Relaxed point defects in Mg3Au2Sn (P-3m1)

Each is one defect in a periodic cell, named by the atoms that it adds and removes. Nearby atoms may have rearranged, and its site needn't be the most stable one. Unless it was free, the lattice is the bulk crystal's, which may come from another functional.

One Mg vacancy (Au16Mg23Sn8), relaxed in r2SCAN:
47
Lattice="4.7491 8.2257 0 4.7491 -8.2257 0 0 -16.4515 -11.82" pbc="T T T"
Sn 4.75 -16.26 -11.721
Sn 4.75 -8.2 -11.546
Mg 4.75 -11.123 -10.908
Mg 4.75 -19.052 -10.618
Au 4.75 -21.818 -10.391
Au 4.75 -13.817 -10.099
Mg 2.231 -15.188 -9.995
Mg 7.268 -15.188 -9.995
Au 2.501 -9.703 -10.006
Au 6.998 -9.703 -10.006
Mg 2.393 -12.267 -8.909
Mg 7.106 -12.267 -8.909
Mg 4.75 -16.507 -8.743
Au 4.75 -10.719 -8.113
Mg 4.75 -5.709 -7.715
Au 4.75 -2.82 -7.71
Mg 4.75 -13.422 -7.292
Au 2.247 -6.807 -7.289
Au 7.252 -6.807 -7.289
Mg 2.364 -9.592 -7.147
Mg 7.135 -9.592 -7.147
Sn 4.75 -8.159 -6.054
Sn 2.577 -4.193 -5.941
Sn 6.922 -4.193 -5.941
Sn 4.75 -16.184 -5.805
Mg 4.75 -10.959 -5.072
Mg 4.75 -2.503 -4.726
Mg 2.455 -6.881 -4.377
Mg 7.044 -6.881 -4.377
Au 4.75 -5.292 -4.261
Au 4.75 -13.635 -4.165
Au 2.48 -9.641 -3.876
Au 7.019 -9.641 -3.876
Mg 2.39 -4.091 -2.989
Mg 7.109 -4.091 -2.989
Mg 4.75 -8.282 -2.86
Mg 4.75 -0.047 -2.844
Au 4.75 -10.988 -2.255
Au 4.75 -2.762 -1.917
Au 2.42 1.24 -1.615
Au 7.079 1.24 -1.615
Mg 4.75 -5.588 -1.534
Mg 4.75 2.803 -1.394
Mg 2.345 -1.49 -1.071
Mg 7.154 -1.49 -1.071
Sn 2.296 3.863 -0.014
Sn 7.203 3.863 -0.014
